Relaxed structures from a DFT study of the midpoint of the slip by 1/6[11-2] on (111) in a random fcc Al0.667Zn0.333 alloy

They can include metastable forms and reference structures, such as a clean host or a free molecule. Learned potentials proposed many of the starting structures, and made any amorphous part.

The alloy (Al48Zn24), relaxed in r2SCAN with the slip held at 50% of its length:
72
Lattice="8.4108 -4.856 0 0 9.712 0 -0.7009 0.4047 13.8259" pbc="T T T"
Al 4.951 -1.21 1.235
Al 6.296 1.205 1.216
Al 7.683 3.624 1.231
Zn 7.73 -1.189 1.326
Al 0.68 1.234 1.271
Zn 3.491 1.215 1.306
Zn 2.088 3.626 1.339
Al 4.858 3.598 1.324
Al 0.72 6.033 1.273
Al 3.533 6.059 1.302
Zn 6.303 6.054 1.345
Al 2.116 8.486 1.288
Al 4.89 -2.816 3.585
Al 7.706 -2.838 3.59
Zn 3.529 -0.411 3.569
Zn 6.295 -0.403 3.571
Al 2.147 2.009 3.577
Zn 4.921 2.001 3.591
Al 7.68 2.005 3.562
Al 0.693 4.446 3.584
Al 3.507 4.445 3.615
Al 6.301 4.433 3.614
Zn 2.095 6.879 3.586
Al 0.704 9.294 3.564
Al 4.912 0.418 5.849
Al 6.314 -2.048 5.888
Al 2.103 0.407 5.864
Al 7.698 0.397 5.884
Al 0.724 2.831 5.873
Zn 3.534 2.848 5.873
Zn 6.294 2.834 5.886
Zn 4.916 5.247 5.881
Zn 7.695 5.248 5.879
Al 2.115 5.265 5.881
Al 0.664 7.683 5.866
Al 3.507 7.685 5.869
Zn 4.89 3.647 8.138
Al 7.678 3.654 8.147
Al 4.937 -1.21 8.17
Zn 7.719 -1.189 8.162
Al 0.678 1.226 8.158
Al 3.516 1.238 8.152
Al 6.314 1.244 8.172
Al 2.102 3.658 8.164
Zn 0.7 6.08 8.161
Al 3.527 6.052 8.173
Zn 6.295 6.059 8.157
Al 2.106 8.484 8.161
Al 7.692 -2.814 10.439
Al 3.513 -0.387 10.45
Zn 4.904 2.045 10.437
Zn 7.709 2.032 10.427
Al 6.275 4.422 10.432
Zn 2.1 6.865 10.442
Al 0.703 9.305 10.447
Al 6.315 -0.372 10.477
Al 2.121 2.062 10.469
Al 0.707 4.503 10.457
Zn 3.51 4.451 10.461
Al 4.895 6.864 10.485
Al 7.718 -4.445 12.713
Zn 4.917 0.423 12.688
Zn 7.688 0.411 12.746
Zn 3.561 2.816 12.75
Zn 6.307 2.807 12.678
Al 0.66 7.654 12.719
Al 3.464 7.693 12.723
Al 6.293 -1.988 12.829
Al 2.122 0.439 12.767
Al 0.712 2.872 12.755
Al 2.12 5.222 12.791
Al 4.926 5.247 12.8

The alloy (Al48Zn24), relaxed in r2SCAN with the slip held at 50% of its length:
72
Lattice="8.4108 -4.856 0 0 9.712 0 0 -0.8093 13.8183" pbc="T T T"
Zn 2.834 3.207 1.122
Zn 6.986 -4.058 1.166
Al 2.815 -1.597 1.248
Zn 8.374 -1.615 1.187
Zn 4.234 0.822 1.171
Al 7.006 0.796 1.176
Al 1.397 0.858 1.205
Al 5.612 3.217 1.159
Al 8.405 3.239 1.23
Al 1.407 5.613 1.245
Al 4.179 5.62 1.222
Al 5.61 -1.647 1.282
Al 2.857 0.778 3.545
Zn 5.605 0.793 3.541
Al 1.404 3.245 3.471
Al 4.188 3.252 3.512
Al 5.622 5.688 3.549
Al 8.399 -4.07 3.561
Zn 4.23 -1.646 3.621
Zn 7.035 -1.617 3.607
Al 8.368 0.806 3.598
Al 6.971 3.211 3.611
Zn 2.801 5.674 3.612
Al 1.397 8.072 3.602
Al 5.616 -0.78 5.84
Al 1.429 1.621 5.832
Zn 4.237 1.641 5.843
Al 2.816 4.039 5.84
Al 7.021 -3.271 5.882
Al 2.805 -0.8 5.868
Zn 6.974 1.629 5.886
Al 0.003 4.033 5.868
Zn 5.607 4.027 5.877
Zn 8.385 4.032 5.883
Al 1.364 6.47 5.882
Al 4.219 6.464 5.864
Al 1.378 0.017 8.14
Al 4.223 0.026 8.145
Al 2.803 2.44 8.145
Al 5.638 -2.421 8.152
Al 7.024 0.031 8.16
Zn 0.007 2.45 8.153
Zn 5.586 2.431 8.157
Al 8.378 2.442 8.15
Al 4.22 4.834 8.157
Zn 6.991 4.846 8.169
Zn 1.403 4.862 8.159
Al 2.812 7.274 8.158
Al 8.398 -4.032 10.432
Al 2.82 0.842 10.447
Zn 5.614 0.815 10.431
Zn 4.203 3.234 10.431
Al 6.986 3.202 10.433
Al 1.398 3.287 10.428
Zn 0 5.678 10.432
Zn 2.8 5.67 10.435
Al 1.4 8.09 10.447
Al 4.221 -1.604 10.45
Al 7.014 -1.576 10.455
Al 5.591 5.658 10.45
Al 7.003 -3.208 12.749
Al 2.819 -0.79 12.745
Zn 5.607 -0.796 12.73
Zn 8.396 -0.791 12.722
Zn 4.236 1.609 12.691
Zn 7.008 1.592 12.703
Al 1.399 1.65 12.729
Al 2.823 4.037 12.715
Al 5.613 4.022 12.714
Al 8.406 4.037 12.734
Al 1.381 6.449 12.739
Al 4.207 6.481 12.753

The alloy (Al48Zn24), relaxed in r2SCAN with the slip held at 50% of its length:
72
Lattice="8.4108 -4.856 0 0 9.712 0 0.7009 0.4047 13.8165" pbc="T T T"
Zn 4.221 0.794 1.15
Al 5.611 -1.625 1.211
Zn 8.407 -1.612 1.19
Al 1.389 0.825 1.176
Al 7.013 0.79 1.168
Zn 2.808 3.229 1.153
Al 5.603 3.207 1.181
Al 8.391 3.23 1.213
Al 1.393 5.641 1.187
Al 4.219 5.649 1.2
Zn 7.005 5.661 1.208
Al 2.799 8.09 1.203
Al 2.853 1.612 3.387
Zn 5.604 1.599 3.429
Al 8.436 -3.243 3.484
Zn 4.226 -0.819 3.462
Zn 6.997 -0.826 3.454
Al 4.192 4.025 3.468
Al 6.999 4.032 3.55
Al 1.379 4.055 3.48
Zn 2.786 6.48 3.469
Al 5.605 6.462 3.528
Al 1.426 8.912 3.503
Al 8.377 1.608 3.565
Al 7.702 -2.044 5.839
Al 3.489 0.398 5.784
Al 6.331 0.439 5.788
Al 2.136 2.813 5.791
Zn 4.951 2.852 5.823
Al 3.516 5.275 5.823
Al 4.893 -2.003 5.862
Zn 0.677 0.389 5.862
Zn 7.701 2.85 5.917
Al 0.706 5.224 5.933
Zn 6.317 5.255 5.894
Al 2.058 7.657 5.861
Zn 7.707 -3.644 8.144
Al 3.509 -1.221 8.139
Al 6.336 -1.203 8.134
Al 2.096 1.232 8.115
Al 4.914 1.233 8.107
Zn 6.288 3.643 8.149
Al 3.498 3.658 8.118
Al 4.918 6.05 8.149
Al 0.683 8.514 8.138
Al 7.708 1.245 8.184
Zn 0.701 3.646 8.162
Zn 2.105 6.078 8.165
Al 6.299 -2.845 10.432
Al 2.107 -0.399 10.426
Al 4.923 -0.384 10.43
Al 0.695 2.031 10.418
Al 3.523 2.062 10.434
Zn 4.903 4.445 10.429
Al 7.688 4.411 10.417
Al 2.095 4.498 10.428
Zn 0.698 6.895 10.429
Zn 3.509 6.881 10.43
Al 7.707 -0.366 10.459
Zn 6.298 2.034 10.452
Al 4.907 -2.016 12.719
Al 7.712 -1.996 12.739
Al 0.692 0.393 12.719
Al 3.519 0.422 12.722
Zn 6.307 0.428 12.723
Zn 4.932 2.833 12.704
Zn 7.706 2.806 12.698
Al 2.105 2.865 12.721
Al 3.529 5.246 12.706
Al 6.32 5.237 12.712
Zn 0.682 5.274 12.705
Al 2.077 7.66 12.702

The alloy (Al48Zn24), relaxed in r2SCAN with the slip held at 50% of its length:
72
Lattice="8.4108 -4.856 0 0 9.712 0 -0.7009 0.4047 13.8191" pbc="T T T"
Al 2.808 -1.616 1.183
Al 5.623 -1.614 1.198
Al 1.392 0.83 1.182
Zn 4.212 0.799 1.153
Al 7.013 0.785 1.162
Zn -0.002 3.241 1.179
Zn 2.805 3.222 1.178
Al 5.582 3.197 1.166
Al 1.403 5.639 1.163
Al 4.222 5.652 1.189
Zn 6.999 5.66 1.169
Al -0.018 8.084 1.176
Zn 4.222 -0.815 3.449
Al 2.858 1.605 3.435
Zn 5.619 1.604 3.425
Al 5.598 -3.225 3.508
Zn 7.013 -0.822 3.494
Al -0.02 1.633 3.468
Al 1.386 4.038 3.454
Al 4.21 4.041 3.477
Al 6.993 4.045 3.467
Al -0.022 6.441 3.488
Zn 2.793 6.469 3.463
Al 1.408 8.884 3.467
Al 2.789 -0.01 5.745
Al 5.586 0.026 5.698
Al 1.457 2.425 5.726
Zn 4.246 2.442 5.723
Zn 6.979 2.416 5.695
Al 2.84 4.846 5.748
Zn -0.003 9.71 5.693
Zn 5.638 4.849 5.8
Al 1.346 7.268 5.808
Al 4.182 7.284 5.761
Al 7.013 -2.428 5.87
Al -0.006 4.846 5.857
Al 7.698 3.642 8.018
Al 2.141 -1.214 8.149
Al 4.968 -1.216 8.107
Al 0.672 1.217 8.067
Al 3.526 1.247 8.088
Al 6.345 1.235 8.086
Zn 4.869 3.632 8.11
Al 2.053 3.677 8.124
Al 3.495 6.053 8.148
Zn 7.715 -1.188 8.214
Zn 6.275 6.033 8.179
Zn 0.705 6.114 8.209
Al 7.707 -2.83 10.413
Al 3.528 -0.374 10.417
Al 6.301 -0.351 10.44
Zn 4.912 2.035 10.416
Zn 7.693 2.048 10.406
Al 2.115 2.059 10.412
Zn 3.502 4.433 10.422
Al 6.296 4.396 10.391
Al 0.693 4.505 10.448
Zn 2.108 6.879 10.447
Al 4.894 6.866 10.43
Al 0.695 9.308 10.389
Al 3.512 -2.009 12.713
Al 6.312 -1.994 12.721
Al 2.112 0.431 12.703
Zn 4.899 0.434 12.724
Zn 7.687 0.419 12.709
Zn 3.523 2.827 12.702
Zn 6.297 2.8 12.706
Al 0.707 2.868 12.724
Al 2.137 5.241 12.713
Al 4.922 5.226 12.699
Al 7.703 5.249 12.707
Al 0.678 7.661 12.686

The alloy (Al48Zn24), relaxed in r2SCAN with the slip held at 50% of its length:
72
Lattice="8.4108 -4.856 0 0 9.712 0 0 -0.8093 13.8166" pbc="T T T"
Zn 6.999 -4.054 1.17
Al 2.817 -1.622 1.181
Al 5.621 -1.618 1.175
Zn 8.407 -1.62 1.173
Al 1.402 0.829 1.162
Zn 4.216 0.797 1.162
Al 7.003 0.791 1.152
Zn 2.801 3.222 1.17
Al 5.581 3.204 1.175
Al 8.394 3.239 1.164
Al 1.403 5.642 1.159
Al 4.214 5.646 1.166
Al 8.402 -3.238 3.445
Zn 4.234 -0.809 3.448
Zn 7.008 -0.805 3.449
Al 2.858 1.609 3.436
Zn 5.62 1.601 3.437
Al 1.385 4.04 3.444
Al 5.593 -3.234 3.453
Al 1.409 -0.817 3.461
Al 8.379 1.598 3.461
Al 4.202 4.035 3.466
Al 6.994 4.027 3.476
Zn 2.796 6.467 3.451
Zn 8.387 -4.858 5.727
Al 4.204 -2.43 5.718
Al 7.016 -2.443 5.735
Al 2.811 0.012 5.74
Al 5.619 0.024 5.729
Al 1.431 2.426 5.736
Zn 4.244 2.428 5.735
Zn 5.612 4.834 5.74
Al 1.366 7.276 5.744
Al 8.398 -0.001 5.789
Zn 6.987 2.419 5.759
Al 2.812 4.848 5.753
Zn 6.987 -4.033 7.99
Al 2.803 -1.616 8.011
Al 5.634 -1.634 8.015
Al 1.388 0.83 8.021
Zn 0.002 3.249 8.029
Al 2.818 3.226 8.047
Zn 5.591 3.251 8.01
Al 8.381 3.283 8.013
Al 4.206 5.657 8.019
Al 4.241 0.809 8.064
Zn 1.393 5.67 8.083
Al 7.02 0.828 8.156
Al 8.383 -4.055 10.378
Al 4.225 -1.596 10.387
Al 7.016 -1.544 10.408
Al 2.803 0.862 10.417
Zn 4.212 3.246 10.396
Al 6.985 3.157 10.38
Al 1.374 3.282 10.403
Zn 2.82 5.66 10.396
Al 5.622 5.668 10.373
Al 1.409 8.091 10.392
Zn 5.574 0.812 10.494
Zn 0.022 5.679 10.468
Al 7.01 -3.21 12.697
Al 2.823 -0.793 12.697
Zn 5.601 -0.799 12.708
Zn 8.39 -0.799 12.707
Al 1.4 1.648 12.705
Zn 4.214 1.617 12.719
Zn 6.995 1.601 12.713
Al 2.834 4.026 12.683
Al 5.62 4.023 12.68
Al 8.404 4.044 12.689
Al 1.392 6.458 12.684
Al 4.215 6.479 12.679

The alloy (Al48Zn24), relaxed in r2SCAN with the slip held at 50% of its length:
72
Lattice="8.4108 -4.856 0 0 9.712 0 0.7009 0.4047 13.8212" pbc="T T T"
Zn 4.214 0.81 1.149
Al 7.006 0.791 1.138
Zn 2.807 3.225 1.13
Al 8.398 3.236 1.149
Al 1.407 5.636 1.119
Al 5.619 -1.615 1.186
Zn 8.402 -1.613 1.175
Al 1.402 0.828 1.161
Al 5.583 3.197 1.158
Al 4.202 5.64 1.153
Zn 7.003 5.652 1.186
Al 2.816 8.093 1.173
Al 8.402 -3.236 3.446
Al 2.854 1.612 3.432
Zn 5.621 1.606 3.444
Al 8.385 1.601 3.44
Al 1.389 4.039 3.423
Zn 2.794 6.464 3.448
Al 1.411 8.895 3.448
Zn 4.227 -0.813 3.452
Zn 7.002 -0.805 3.453
Al 4.203 4.034 3.455
Al 6.999 4.03 3.471
Al 5.591 6.471 3.451
Al 7.017 -2.448 5.747
Al 2.8 0.01 5.726
Al 5.613 0.021 5.71
Al 8.402 -0.009 5.748
Al 1.421 2.428 5.723
Zn 4.235 2.443 5.733
Zn 6.994 2.43 5.733
Zn 5.62 4.837 5.734
Zn 8.392 4.845 5.726
Al 2.817 4.852 5.734
Al 1.368 7.274 5.731
Al 4.209 7.279 5.726
Al 5.639 -1.615 8.03
Zn 8.414 -1.589 8.037
Al 1.369 0.826 8.006
Al 4.217 0.83 8.013
Al 2.798 3.25 8.024
Zn 5.604 3.236 8.012
Al 8.376 3.249 8.009
Al 4.237 5.643 8.016
Zn 1.399 5.673 8.028
Zn 6.996 5.659 8.019
Al 2.806 8.087 8.006
Al 7.017 0.838 8.053
Zn 2.801 6.486 10.249
Al 8.396 -3.209 10.314
Al 4.191 -0.808 10.305
Al 2.808 1.649 10.316
Zn 5.603 1.615 10.334
Zn 8.422 1.633 10.336
Zn 4.233 4.023 10.271
Al 6.999 4.015 10.324
Al 5.586 6.458 10.333
Al 1.389 8.915 10.294
Al 7.001 -0.769 10.363
Al 1.426 4.111 10.352
Zn 4.911 2.844 12.644
Al 3.502 5.247 12.593
Al 2.104 7.663 12.648
Al 4.937 -2.006 12.695
Al 7.721 -2.013 12.726
Al 0.705 0.386 12.686
Al 3.535 0.423 12.686
Zn 6.3 0.438 12.716
Zn 7.703 2.806 12.691
Al 2.091 2.851 12.713
Al 6.324 5.243 12.705
Zn 0.655 5.269 12.693
